Relaxed structures from a DFT study of an adlayer of atomic P on Mo/N-terminated β-Mo2N(001)

They can include metastable forms and reference structures, such as a clean host or a free molecule. Learned potentials proposed many of the starting structures, and made any amorphous part.

A slab (Mo72N36P22), relaxed in rev-vdW-DF2 with the first 72 atoms held:
130
Lattice="12.0037 0 0 -3.0009 9.0027 0 0 0 27.5" pbc="T T F"
Mo 1.511 1.5 6
Mo 7.512 1.5 6
Mo -1.49 4.501 6
Mo 4.511 4.501 6
Mo 1.51 7.502 6
Mo 7.512 7.502 6
N 0.01 0 6.094
N 6.012 0 6.094
N 3.011 3.001 6.094
N 9.013 3.001 6.094
N 0.01 6.002 6.094
N 6.012 6.002 6.094
Mo 4.511 1.5 6.189
Mo 10.513 1.5 6.189
Mo 1.511 4.501 6.189
Mo 7.512 4.501 6.189
Mo -1.49 7.502 6.189
Mo 4.511 7.502 6.189
Mo 3.011 0 7.997
Mo 9.013 0 7.997
Mo 0.01 3.001 7.997
Mo 6.012 3.001 7.997
Mo 3.011 6.002 7.997
Mo 9.013 6.002 7.997
N 1.511 1.5 8.091
N 7.512 1.5 8.091
N -1.49 4.501 8.091
N 4.511 4.501 8.091
N 1.51 7.502 8.091
N 7.512 7.502 8.091
Mo 0.01 0 8.185
Mo 6.012 0 8.185
Mo 3.011 3.001 8.185
Mo 9.013 3.001 8.185
Mo 0.01 6.002 8.185
Mo 6.012 6.002 8.185
Mo 4.511 1.5 9.993
Mo 10.513 1.5 9.993
Mo 1.511 4.501 9.993
Mo 7.512 4.501 9.993
Mo -1.49 7.502 9.993
Mo 4.511 7.502 9.993
N 3.011 0 10.088
N 9.013 0 10.088
N 0.01 3.001 10.088
N 6.012 3.001 10.088
N 3.011 6.002 10.088
N 9.013 6.002 10.088
Mo 1.511 1.5 10.182
Mo 7.512 1.5 10.182
Mo -1.49 4.501 10.182
Mo 4.511 4.501 10.182
Mo 1.51 7.502 10.182
Mo 7.512 7.502 10.182
Mo 0.01 0 11.99
Mo 6.012 0 11.99
Mo 3.011 3.001 11.99
Mo 9.013 3.001 11.99
Mo 0.01 6.002 11.99
Mo 6.012 6.002 11.99
N 4.511 1.5 12.084
N 10.513 1.5 12.084
N 1.511 4.501 12.084
N 7.512 4.501 12.084
N -1.49 7.502 12.084
N 4.511 7.502 12.084
Mo 3.011 0 12.178
Mo 9.013 0 12.178
Mo 0.01 3.001 12.178
Mo 6.012 3.001 12.178
Mo 3.011 6.002 12.178
Mo 9.013 6.002 12.178
Mo 7.531 1.496 14.045
Mo 4.487 4.536 14.022
N 6.007 5.984 14.018
N -2.974 9 14.043
N 5.993 0.002 14.064
Mo 10.528 1.493 14.146
N 3.009 2.997 14.067
N 9.012 2.996 14.063
N 0.029 5.987 14.092
Mo 7.502 7.476 14.112
Mo 4.444 1.45 14.179
Mo 1.507 1.526 14.162
Mo 1.482 4.463 14.21
Mo 10.501 4.491 14.217
Mo 7.596 4.556 14.172
Mo -1.449 7.48 14.153
Mo 1.516 7.514 14.216
Mo 4.522 7.565 14.191
Mo 0.099 0.063 16.069
N 7.487 1.486 16.086
N 4.408 4.489 16.059
Mo 2.987 6.043 16.147
Mo 5.86 6.089 16.145
Mo 6.003 8.965 16.104
Mo 3.059 0.035 16.201
Mo 9.237 2.819 16.211
Mo 2.94 2.943 16.198
Mo 0.027 2.97 16.179
N 7.526 7.539 16.155
Mo 2.993 8.972 16.197
N -1.456 4.506 16.277
Mo -0.047 6.113 16.252
Mo 9.089 6.196 16.259
Mo 5.796 2.885 16.489
P 7.547 4.447 16.618
N 1.517 1.389 16.9
N 1.47 7.57 16.919
P 1.511 4.537 17.364
P 4.469 7.543 17.467
P -1.468 7.669 17.527
P 10.619 1.271 17.568
P 4.339 1.398 17.812
P 1.418 1.451 18.639
P 6.822 2.458 18.665
P 6.202 6.021 18.737
P 8.415 6.067 18.727
P 1.48 7.43 18.678
P -0.309 2.724 18.848
P 5.359 3.996 18.798
P 0.241 5.585 18.836
P 3.313 6.198 18.752
P 8.931 2.929 18.855
P 6.373 8.971 18.886
P 5.963 0.417 19.016
P 3.08 2.787 19.041
P -1.68 8.417 19.611
P 8.138 7.913 19.926
P 9.26 4.656 20.093

A slab (Mo72N36P22), relaxed in rev-vdW-DF2 with the first 72 atoms held:
130
Lattice="12.0037 0 0 -3.0009 9.0027 0 0 0 27.5" pbc="T T F"
Mo 1.511 1.5 6
Mo 7.512 1.5 6
Mo -1.49 4.501 6
Mo 4.511 4.501 6
Mo 1.51 7.502 6
Mo 7.512 7.502 6
N 0.01 0 6.094
N 6.012 0 6.094
N 3.011 3.001 6.094
N 9.013 3.001 6.094
N 0.01 6.002 6.094
N 6.012 6.002 6.094
Mo 4.511 1.5 6.189
Mo 10.513 1.5 6.189
Mo 1.511 4.501 6.189
Mo 7.512 4.501 6.189
Mo -1.49 7.502 6.189
Mo 4.511 7.502 6.189
Mo 3.011 0 7.997
Mo 9.013 0 7.997
Mo 0.01 3.001 7.997
Mo 6.012 3.001 7.997
Mo 3.011 6.002 7.997
Mo 9.013 6.002 7.997
N 1.511 1.5 8.091
N 7.512 1.5 8.091
N -1.49 4.501 8.091
N 4.511 4.501 8.091
N 1.51 7.502 8.091
N 7.512 7.502 8.091
Mo 0.01 0 8.185
Mo 6.012 0 8.185
Mo 3.011 3.001 8.185
Mo 9.013 3.001 8.185
Mo 0.01 6.002 8.185
Mo 6.012 6.002 8.185
Mo 4.511 1.5 9.993
Mo 10.513 1.5 9.993
Mo 1.511 4.501 9.993
Mo 7.512 4.501 9.993
Mo -1.49 7.502 9.993
Mo 4.511 7.502 9.993
N 3.011 0 10.088
N 9.013 0 10.088
N 0.01 3.001 10.088
N 6.012 3.001 10.088
N 3.011 6.002 10.088
N 9.013 6.002 10.088
Mo 1.511 1.5 10.182
Mo 7.512 1.5 10.182
Mo -1.49 4.501 10.182
Mo 4.511 4.501 10.182
Mo 1.51 7.502 10.182
Mo 7.512 7.502 10.182
Mo 0.01 0 11.99
Mo 6.012 0 11.99
Mo 3.011 3.001 11.99
Mo 9.013 3.001 11.99
Mo 0.01 6.002 11.99
Mo 6.012 6.002 11.99
N 4.511 1.5 12.084
N 10.513 1.5 12.084
N 1.511 4.501 12.084
N 7.512 4.501 12.084
N -1.49 7.502 12.084
N 4.511 7.502 12.084
Mo 3.011 0 12.178
Mo 9.013 0 12.178
Mo 0.01 3.001 12.178
Mo 6.012 3.001 12.178
Mo 3.011 6.002 12.178
Mo 9.013 6.002 12.178
N 3.002 2.99 14.036
Mo -1.469 4.486 14.014
Mo 4.548 4.46 13.953
N 5.985 5.995 14.036
N 0.009 0.008 14.065
N 6.017 0.007 14.097
Mo 1.501 1.519 14.119
N 8.998 2.998 14.087
N 0.006 5.998 14.05
Mo 1.471 7.51 14.139
Mo 7.464 7.493 14.125
Mo 4.547 1.487 14.187
Mo 7.52 1.495 14.234
Mo 10.485 1.504 14.151
Mo 1.467 4.476 14.152
Mo 7.502 4.465 14.172
Mo -1.481 7.514 14.186
Mo 4.538 7.579 14.186
Mo 2.906 2.91 16.048
N 4.546 4.46 15.957
Mo 0.125 0.165 16.091
Mo -0.055 2.995 16.114
Mo 6.003 3.024 16.14
N 10.508 4.484 16.059
Mo 9.067 5.994 16.073
Mo 6.147 6.058 16.134
Mo 9.111 0.086 16.219
Mo 8.892 3.022 16.235
Mo 0.067 6.16 16.207
N 1.583 7.588 16.177
N 7.612 7.603 16.153
Mo 3.047 0.07 16.306
Mo 6.09 0.065 16.287
Mo 3.094 5.906 16.466
N 1.553 1.528 17.028
N 7.563 1.489 17.059
P 1.455 4.436 17.199
P 4.628 7.49 17.297
P -1.628 7.565 17.369
P 10.611 1.513 17.515
P 4.471 1.711 17.503
P 7.467 4.607 17.539
P 9.152 5.591 18.616
P 6.074 3.371 18.727
P 0.206 3.575 18.716
P 6.306 8.72 18.733
P 7.662 1.549 18.835
P 1.462 1.742 18.798
P 9.45 2.904 18.842
P 3.975 4.848 18.776
P 2.454 6.509 18.786
P 5.885 6.506 18.841
P 0.386 8.689 18.829
P 0.244 6.379 18.87
P 2.661 8.747 18.893
P 3.476 2.555 19.424
P 11.365 0.433 19.524
P -2.353 7.604 19.559

A slab (Mo72N36P22), relaxed in rev-vdW-DF2 with the first 72 atoms held:
130
Lattice="12.0037 0 0 -3.0009 9.0027 0 0 0 27.5" pbc="T T F"
Mo 1.511 1.5 6
Mo 7.512 1.5 6
Mo -1.49 4.501 6
Mo 4.511 4.501 6
Mo 1.51 7.502 6
Mo 7.512 7.502 6
N 0.01 0 6.094
N 6.012 0 6.094
N 3.011 3.001 6.094
N 9.013 3.001 6.094
N 0.01 6.002 6.094
N 6.012 6.002 6.094
Mo 4.511 1.5 6.189
Mo 10.513 1.5 6.189
Mo 1.511 4.501 6.189
Mo 7.512 4.501 6.189
Mo -1.49 7.502 6.189
Mo 4.511 7.502 6.189
Mo 3.011 0 7.997
Mo 9.013 0 7.997
Mo 0.01 3.001 7.997
Mo 6.012 3.001 7.997
Mo 3.011 6.002 7.997
Mo 9.013 6.002 7.997
N 1.511 1.5 8.091
N 7.512 1.5 8.091
N -1.49 4.501 8.091
N 4.511 4.501 8.091
N 1.51 7.502 8.091
N 7.512 7.502 8.091
Mo 0.01 0 8.185
Mo 6.012 0 8.185
Mo 3.011 3.001 8.185
Mo 9.013 3.001 8.185
Mo 0.01 6.002 8.185
Mo 6.012 6.002 8.185
Mo 4.511 1.5 9.993
Mo 10.513 1.5 9.993
Mo 1.511 4.501 9.993
Mo 7.512 4.501 9.993
Mo -1.49 7.502 9.993
Mo 4.511 7.502 9.993
N 3.011 0 10.088
N 9.013 0 10.088
N 0.01 3.001 10.088
N 6.012 3.001 10.088
N 3.011 6.002 10.088
N 9.013 6.002 10.088
Mo 1.511 1.5 10.182
Mo 7.512 1.5 10.182
Mo -1.49 4.501 10.182
Mo 4.511 4.501 10.182
Mo 1.51 7.502 10.182
Mo 7.512 7.502 10.182
Mo 0.01 0 11.99
Mo 6.012 0 11.99
Mo 3.011 3.001 11.99
Mo 9.013 3.001 11.99
Mo 0.01 6.002 11.99
Mo 6.012 6.002 11.99
N 4.511 1.5 12.084
N 10.513 1.5 12.084
N 1.511 4.501 12.084
N 7.512 4.501 12.084
N -1.49 7.502 12.084
N 4.511 7.502 12.084
Mo 3.011 0 12.178
Mo 9.013 0 12.178
Mo 0.01 3.001 12.178
Mo 6.012 3.001 12.178
Mo 3.011 6.002 12.178
Mo 9.013 6.002 12.178
Mo 1.487 1.514 14.005
N 9.013 3.005 14.041
Mo 1.545 7.462 14.009
N 2.995 9.001 14.022
Mo 7.476 1.492 14.108
N 3.009 2.987 14.067
N 0.004 5.998 14.063
N 6.002 5.996 14.066
Mo 7.527 7.552 14.135
N -2.983 8.999 14.079
Mo 10.491 1.48 14.172
Mo 4.556 1.565 14.183
Mo -1.48 4.51 14.154
Mo 1.538 4.513 14.166
Mo 4.509 4.452 14.161
Mo 7.577 4.562 14.159
Mo -1.561 7.441 14.182
Mo 4.529 7.504 14.163
N 1.519 1.488 16.041
N 1.5 7.483 16.044
N 7.595 1.525 16.142
Mo 9.109 2.992 16.137
Mo 8.914 5.859 16.12
Mo 2.997 6.045 16.118
Mo 5.944 6.024 16.092
Mo 6.055 8.985 16.106
Mo 6.09 0.01 16.161
Mo 0.019 2.952 16.187
Mo 3.069 3.091 16.198
Mo 6.164 3.135 16.244
Mo -0.126 5.984 16.17
Mo 8.991 8.932 16.248
Mo 0.019 8.972 16.58
N 10.459 4.522 16.91
N 7.53 7.311 16.91
N 4.628 4.565 16.953
P 4.613 1.617 17.177
P 1.489 4.555 17.272
P -1.613 7.376 17.404
P 4.575 7.516 17.439
P 10.426 1.446 17.451
P 7.643 4.442 17.683
P 10.413 4.667 18.64
P 7.416 7.294 18.649
P 0.261 2.683 18.715
P 4.593 4.675 18.715
P 3.165 6.405 18.723
P 5.892 8.931 18.736
P 6.054 0.178 18.784
P 2.397 0.745 18.819
P 5.871 2.476 18.77
P 0.147 0.458 18.866
P 2.552 2.96 18.886
P 8.9 3.029 18.861
P 0.421 5.686 18.892
P 0.965 8.284 18.884
P 9.656 6.747 19.402
P 6.587 5.429 19.481

A slab (Mo72N36P22), relaxed in rev-vdW-DF2 with the first 72 atoms held:
130
Lattice="12.0037 0 0 -3.0009 9.0027 0 0 0 27.5" pbc="T T F"
Mo 1.511 1.5 6
Mo 7.512 1.5 6
Mo -1.49 4.501 6
Mo 4.511 4.501 6
Mo 1.51 7.502 6
Mo 7.512 7.502 6
N 0.01 0 6.094
N 6.012 0 6.094
N 3.011 3.001 6.094
N 9.013 3.001 6.094
N 0.01 6.002 6.094
N 6.012 6.002 6.094
Mo 4.511 1.5 6.189
Mo 10.513 1.5 6.189
Mo 1.511 4.501 6.189
Mo 7.512 4.501 6.189
Mo -1.49 7.502 6.189
Mo 4.511 7.502 6.189
Mo 3.011 0 7.997
Mo 9.013 0 7.997
Mo 0.01 3.001 7.997
Mo 6.012 3.001 7.997
Mo 3.011 6.002 7.997
Mo 9.013 6.002 7.997
N 1.511 1.5 8.091
N 7.512 1.5 8.091
N -1.49 4.501 8.091
N 4.511 4.501 8.091
N 1.51 7.502 8.091
N 7.512 7.502 8.091
Mo 0.01 0 8.185
Mo 6.012 0 8.185
Mo 3.011 3.001 8.185
Mo 9.013 3.001 8.185
Mo 0.01 6.002 8.185
Mo 6.012 6.002 8.185
Mo 4.511 1.5 9.993
Mo 10.513 1.5 9.993
Mo 1.511 4.501 9.993
Mo 7.512 4.501 9.993
Mo -1.49 7.502 9.993
Mo 4.511 7.502 9.993
N 3.011 0 10.088
N 9.013 0 10.088
N 0.01 3.001 10.088
N 6.012 3.001 10.088
N 3.011 6.002 10.088
N 9.013 6.002 10.088
Mo 1.511 1.5 10.182
Mo 7.512 1.5 10.182
Mo -1.49 4.501 10.182
Mo 4.511 4.501 10.182
Mo 1.51 7.502 10.182
Mo 7.512 7.502 10.182
Mo 0.01 0 11.99
Mo 6.012 0 11.99
Mo 3.011 3.001 11.99
Mo 9.013 3.001 11.99
Mo 0.01 6.002 11.99
Mo 6.012 6.002 11.99
N 4.511 1.5 12.084
N 10.513 1.5 12.084
N 1.511 4.501 12.084
N 7.512 4.501 12.084
N -1.49 7.502 12.084
N 4.511 7.502 12.084
Mo 3.011 0 12.178
Mo 9.013 0 12.178
Mo 0.01 3.001 12.178
Mo 6.012 3.001 12.178
Mo 3.011 6.002 12.178
Mo 9.013 6.002 12.178
Mo 1.541 1.472 14.008
N 2.999 2.998 14.014
Mo -1.511 4.531 13.969
Mo 4.489 4.503 14.044
N 6.028 0.003 14.062
N 9.036 2.993 14.051
N 0.01 6.007 14.074
N 6.029 6.002 14.071
Mo 4.576 7.544 14.143
N -2.999 8.995 14.08
Mo 10.447 1.409 14.173
Mo 4.495 1.503 14.173
Mo 7.589 1.497 14.189
Mo 7.556 4.534 14.175
Mo 1.569 4.579 14.164
Mo -1.511 7.481 14.198
Mo 1.505 7.466 14.161
Mo 7.495 7.527 14.226
N 1.479 1.44 16.044
N -1.48 4.51 16
Mo 2.987 3.018 16.143
Mo 5.979 3.042 16.109
N 4.501 4.553 16.078
Mo 9.04 5.973 16.099
Mo 2.922 8.917 16.072
Mo 8.949 2.934 16.166
Mo 2.979 5.998 16.151
Mo 0.059 6.114 16.205
Mo 6.055 6.054 16.235
Mo 9.002 8.881 16.218
Mo -0.008 8.998 16.15
Mo 6.071 8.996 16.242
Mo 0.011 3.002 16.455
N 7.424 1.457 16.705
N 7.492 7.473 16.984
N 1.573 7.559 16.966
P 4.501 1.512 17.258
P 7.598 4.468 17.383
P 4.452 7.568 17.427
P 1.606 4.597 17.511
P -1.492 7.425 17.513
P 10.433 1.432 17.615
P 7.269 1.438 18.457
P -0.76 3.776 18.637
P 0.862 2.317 18.676
P 6.016 3.495 18.655
P 5.681 5.713 18.747
P 9.22 5.895 18.733
P 3.429 6.019 18.749
P 7.571 7.314 18.733
P 1.567 7.789 18.738
P -0.365 8.927 18.724
P 2.873 3.25 18.777
P -0.053 0.269 18.879
P 9.172 2.856 18.891
P 0.201 5.749 18.88
P 5.553 8.776 18.955
P 5.186 0.929 19.314

A slab (Mo72N36P22), relaxed in rev-vdW-DF2 with the first 72 atoms held:
130
Lattice="12.0037 0 0 -3.0009 9.0027 0 0 0 27.5" pbc="T T F"
Mo 1.511 1.5 6
Mo 7.512 1.5 6
Mo -1.49 4.501 6
Mo 4.511 4.501 6
Mo 1.51 7.502 6
Mo 7.512 7.502 6
N 0.01 0 6.094
N 6.012 0 6.094
N 3.011 3.001 6.094
N 9.013 3.001 6.094
N 0.01 6.002 6.094
N 6.012 6.002 6.094
Mo 4.511 1.5 6.189
Mo 10.513 1.5 6.189
Mo 1.511 4.501 6.189
Mo 7.512 4.501 6.189
Mo -1.49 7.502 6.189
Mo 4.511 7.502 6.189
Mo 3.011 0 7.997
Mo 9.013 0 7.997
Mo 0.01 3.001 7.997
Mo 6.012 3.001 7.997
Mo 3.011 6.002 7.997
Mo 9.013 6.002 7.997
N 1.511 1.5 8.091
N 7.512 1.5 8.091
N -1.49 4.501 8.091
N 4.511 4.501 8.091
N 1.51 7.502 8.091
N 7.512 7.502 8.091
Mo 0.01 0 8.185
Mo 6.012 0 8.185
Mo 3.011 3.001 8.185
Mo 9.013 3.001 8.185
Mo 0.01 6.002 8.185
Mo 6.012 6.002 8.185
Mo 4.511 1.5 9.993
Mo 10.513 1.5 9.993
Mo 1.511 4.501 9.993
Mo 7.512 4.501 9.993
Mo -1.49 7.502 9.993
Mo 4.511 7.502 9.993
N 3.011 0 10.088
N 9.013 0 10.088
N 0.01 3.001 10.088
N 6.012 3.001 10.088
N 3.011 6.002 10.088
N 9.013 6.002 10.088
Mo 1.511 1.5 10.182
Mo 7.512 1.5 10.182
Mo -1.49 4.501 10.182
Mo 4.511 4.501 10.182
Mo 1.51 7.502 10.182
Mo 7.512 7.502 10.182
Mo 0.01 0 11.99
Mo 6.012 0 11.99
Mo 3.011 3.001 11.99
Mo 9.013 3.001 11.99
Mo 0.01 6.002 11.99
Mo 6.012 6.002 11.99
N 4.511 1.5 12.084
N 10.513 1.5 12.084
N 1.511 4.501 12.084
N 7.512 4.501 12.084
N -1.49 7.502 12.084
N 4.511 7.502 12.084
Mo 3.011 0 12.178
Mo 9.013 0 12.178
Mo 0.01 3.001 12.178
Mo 6.012 3.001 12.178
Mo 3.011 6.002 12.178
Mo 9.013 6.002 12.178
Mo 4.495 4.513 13.959
Mo 10.497 4.513 13.959
N 6.01 -0.001 14.086
N 3.011 2.997 14.068
N 9.013 2.998 14.069
N 0.005 6.007 14.051
N 6.006 6.007 14.051
N -2.993 9.002 14.087
Mo 1.547 1.503 14.18
Mo 4.477 1.456 14.166
Mo 7.549 1.503 14.179
Mo 10.479 1.456 14.166
Mo 1.482 4.481 14.176
Mo 7.484 4.481 14.176
Mo 1.45 7.523 14.163
Mo 7.452 7.523 14.164
Mo -1.434 7.553 14.172
Mo 4.569 7.554 14.172
N -1.475 4.481 16.003
N 4.527 4.481 16.003
Mo 11.984 0 16.123
Mo -0.014 3.029 16.061
Mo 5.987 3.028 16.062
Mo 2.981 9.002 16.122
Mo 2.968 2.871 16.201
Mo 8.969 2.869 16.201
Mo 0.139 6.044 16.166
Mo 3.112 6.008 16.177
Mo 6.141 6.043 16.165
Mo 9.114 6.008 16.179
Mo -0.046 8.973 16.228
Mo 5.956 8.973 16.23
N 1.439 1.431 16.835
N 7.442 1.43 16.837
N 1.585 7.528 16.839
N 7.586 7.528 16.839
P 1.509 4.461 17.297
P 7.51 4.46 17.298
P 4.498 1.478 17.487
P 10.5 1.478 17.488
P -1.417 7.477 17.585
P 4.584 7.474 17.585
P 1.249 1.536 18.594
P 7.251 1.534 18.594
P 3.28 5.702 18.64
P 9.286 5.7 18.641
P 1.607 7.476 18.598
P 7.606 7.476 18.598
P -0.405 2.966 18.652
P 5.598 2.964 18.654
P 2.752 3.373 18.799
P 8.755 3.375 18.798
P -0.151 5.996 18.801
P 5.856 5.994 18.801
P 3.318 0.284 18.969
P 9.325 0.285 18.975
P -2.462 8.498 19.379
P 3.54 8.497 19.378

A slab (Mo72N36P22), relaxed in rev-vdW-DF2 with the first 72 atoms held:
130
Lattice="12.0037 0 0 -3.0009 9.0027 0 0 0 27.5" pbc="T T F"
Mo 1.511 1.5 6
Mo 7.512 1.5 6
Mo -1.49 4.501 6
Mo 4.511 4.501 6
Mo 1.51 7.502 6
Mo 7.512 7.502 6
N 0.01 0 6.094
N 6.012 0 6.094
N 3.011 3.001 6.094
N 9.013 3.001 6.094
N 0.01 6.002 6.094
N 6.012 6.002 6.094
Mo 4.511 1.5 6.189
Mo 10.513 1.5 6.189
Mo 1.511 4.501 6.189
Mo 7.512 4.501 6.189
Mo -1.49 7.502 6.189
Mo 4.511 7.502 6.189
Mo 3.011 0 7.997
Mo 9.013 0 7.997
Mo 0.01 3.001 7.997
Mo 6.012 3.001 7.997
Mo 3.011 6.002 7.997
Mo 9.013 6.002 7.997
N 1.511 1.5 8.091
N 7.512 1.5 8.091
N -1.49 4.501 8.091
N 4.511 4.501 8.091
N 1.51 7.502 8.091
N 7.512 7.502 8.091
Mo 0.01 0 8.185
Mo 6.012 0 8.185
Mo 3.011 3.001 8.185
Mo 9.013 3.001 8.185
Mo 0.01 6.002 8.185
Mo 6.012 6.002 8.185
Mo 4.511 1.5 9.993
Mo 10.513 1.5 9.993
Mo 1.511 4.501 9.993
Mo 7.512 4.501 9.993
Mo -1.49 7.502 9.993
Mo 4.511 7.502 9.993
N 3.011 0 10.088
N 9.013 0 10.088
N 0.01 3.001 10.088
N 6.012 3.001 10.088
N 3.011 6.002 10.088
N 9.013 6.002 10.088
Mo 1.511 1.5 10.182
Mo 7.512 1.5 10.182
Mo -1.49 4.501 10.182
Mo 4.511 4.501 10.182
Mo 1.51 7.502 10.182
Mo 7.512 7.502 10.182
Mo 0.01 0 11.99
Mo 6.012 0 11.99
Mo 3.011 3.001 11.99
Mo 9.013 3.001 11.99
Mo 0.01 6.002 11.99
Mo 6.012 6.002 11.99
N 4.511 1.5 12.084
N 10.513 1.5 12.084
N 1.511 4.501 12.084
N 7.512 4.501 12.084
N -1.49 7.502 12.084
N 4.511 7.502 12.084
Mo 3.011 0 12.178
Mo 9.013 0 12.178
Mo 0.01 3.001 12.178
Mo 6.012 3.001 12.178
Mo 3.011 6.002 12.178
Mo 9.013 6.002 12.178
Mo -1.485 4.499 13.983
N 5.987 6.011 14.032
N 0 0.001 14.079
N 6.009 0.022 14.1
N 3.003 2.989 14.075
N 9.006 3.008 14.081
Mo 4.537 4.502 14.102
N 0.015 6.013 14.062
Mo 1.51 7.489 14.137
Mo 7.511 7.466 14.063
Mo 1.517 1.494 14.162
Mo 4.492 1.489 14.186
Mo 10.526 1.538 14.164
Mo 7.503 1.554 14.185
Mo 1.493 4.455 14.156
Mo 7.512 4.494 14.165
Mo -1.507 7.505 14.162
Mo 4.445 7.494 14.177
N -1.477 4.524 16.026
Mo 0.121 0.097 16.113
Mo -0.023 3.071 16.086
Mo 2.975 5.943 16.059
Mo 9.061 6.007 16.135
Mo 0.134 6.143 16.101
N 7.556 7.529 16.104
Mo 3.052 0.054 16.18
Mo 5.896 2.909 16.235
Mo 2.856 2.994 16.221
Mo 8.848 3.001 16.219
N 4.455 4.44 16.151
Mo 6.102 5.948 16.154
Mo 2.973 8.982 16.155
Mo 6.051 8.983 16.157
N 1.491 1.462 16.946
N 7.465 1.458 16.884
N 1.474 7.559 16.93
P 4.471 7.4 17.189
P 10.523 1.532 17.258
P -1.446 7.55 17.393
P 1.414 4.611 17.51
P 7.461 4.532 17.562
P 4.392 1.391 17.707
P 7.512 1.528 18.632
P 3.018 5.662 18.647
P 6.223 8.604 18.644
P 1.331 1.61 18.691
P -0.023 3.428 18.688
P 9.106 5.541 18.653
P 5.76 6.455 18.726
P 1.686 7.397 18.697
P 9.485 2.785 18.796
P 6.098 3.319 18.805
P 3.203 2.806 18.885
P 5.556 0.309 19.36
P -1.245 7.946 19.624
P 11.065 0.161 19.669
P 0.307 6.535 20.104
P 8.776 7.128 20.234

A slab (Mo72N36P23), relaxed in rev-vdW-DF2 with the first 72 atoms held:
131
Lattice="12.0037 0 0 -3.0009 9.0027 0 0 0 27.5" pbc="T T F"
Mo 1.511 1.5 6
Mo 7.512 1.5 6
Mo -1.49 4.501 6
Mo 4.511 4.501 6
Mo 1.51 7.502 6
Mo 7.512 7.502 6
N 0.01 0 6.094
N 6.012 0 6.094
N 3.011 3.001 6.094
N 9.013 3.001 6.094
N 0.01 6.002 6.094
N 6.012 6.002 6.094
Mo 4.511 1.5 6.189
Mo 10.513 1.5 6.189
Mo 1.511 4.501 6.189
Mo 7.512 4.501 6.189
Mo -1.49 7.502 6.189
Mo 4.511 7.502 6.189
Mo 3.011 0 7.997
Mo 9.013 0 7.997
Mo 0.01 3.001 7.997
Mo 6.012 3.001 7.997
Mo 3.011 6.002 7.997
Mo 9.013 6.002 7.997
N 1.511 1.5 8.091
N 7.512 1.5 8.091
N -1.49 4.501 8.091
N 4.511 4.501 8.091
N 1.51 7.502 8.091
N 7.512 7.502 8.091
Mo 0.01 0 8.185
Mo 6.012 0 8.185
Mo 3.011 3.001 8.185
Mo 9.013 3.001 8.185
Mo 0.01 6.002 8.185
Mo 6.012 6.002 8.185
Mo 4.511 1.5 9.993
Mo 10.513 1.5 9.993
Mo 1.511 4.501 9.993
Mo 7.512 4.501 9.993
Mo -1.49 7.502 9.993
Mo 4.511 7.502 9.993
N 3.011 0 10.088
N 9.013 0 10.088
N 0.01 3.001 10.088
N 6.012 3.001 10.088
N 3.011 6.002 10.088
N 9.013 6.002 10.088
Mo 1.511 1.5 10.182
Mo 7.512 1.5 10.182
Mo -1.49 4.501 10.182
Mo 4.511 4.501 10.182
Mo 1.51 7.502 10.182
Mo 7.512 7.502 10.182
Mo 0.01 0 11.99
Mo 6.012 0 11.99
Mo 3.011 3.001 11.99
Mo 9.013 3.001 11.99
Mo 0.01 6.002 11.99
Mo 6.012 6.002 11.99
N 4.511 1.5 12.084
N 10.513 1.5 12.084
N 1.511 4.501 12.084
N 7.512 4.501 12.084
N -1.49 7.502 12.084
N 4.511 7.502 12.084
Mo 3.011 0 12.178
Mo 9.013 0 12.178
Mo 0.01 3.001 12.178
Mo 6.012 3.001 12.178
Mo 3.011 6.002 12.178
Mo 9.013 6.002 12.178
N 9.011 2.991 14.046
Mo 4.511 4.503 13.964
N 0.015 6.006 14.009
N 6.02 0.001 14.072
Mo 1.541 1.509 14.147
Mo 4.508 1.482 14.145
N 3.008 2.996 14.051
Mo -1.498 4.508 14.056
Mo 1.522 4.495 14.148
N 6.009 6.003 14.106
Mo -1.485 7.526 14.139
N 9.002 8.99 14.085
Mo 7.551 1.474 14.246
Mo 10.505 1.473 14.169
Mo 7.541 4.54 14.171
Mo 1.497 7.505 14.191
Mo 4.548 7.53 14.174
Mo 7.467 7.491 14.221
N 4.51 4.521 16
Mo 5.963 3.033 16.079
N 10.499 4.499 16.095
Mo -0.004 6.026 16.12
Mo 3.055 6.015 16.117
Mo -2.975 8.971 16.116
Mo 2.998 0.009 16.154
Mo 2.943 2.922 16.161
Mo -0.025 2.985 16.174
Mo 8.971 2.969 16.194
Mo 9.023 6.008 16.219
Mo 3.048 8.989 16.22
N 7.512 1.475 16.337
Mo 6.048 6.104 16.266
N 1.494 7.529 16.257
Mo 6.013 8.962 16.306
N 1.442 1.495 16.934
N 7.621 7.528 17.046
P 1.544 4.504 17.223
P 4.462 1.488 17.332
P 10.557 1.456 17.346
P 7.507 4.509 17.292
P -1.461 7.575 17.419
P 4.46 7.447 17.485
P 5.672 3.294 18.547
P -0.368 5.594 18.596
P 1.462 1.403 18.696
P -0.322 3.352 18.72
P 2.746 5.563 18.747
P 3.426 3.014 18.754
P 9.305 3.296 18.814
P 9.414 5.612 18.83
P 7.63 7.706 18.828
P -0.04 8.682 18.767
P 6.272 5.457 18.872
P 8.92 0.12 18.954
P 5.805 0.171 18.991
P 11.394 0.75 19.422
P 4.35 7.609 19.683
P 6.872 1.914 19.76
P 1.124 6.645 19.794
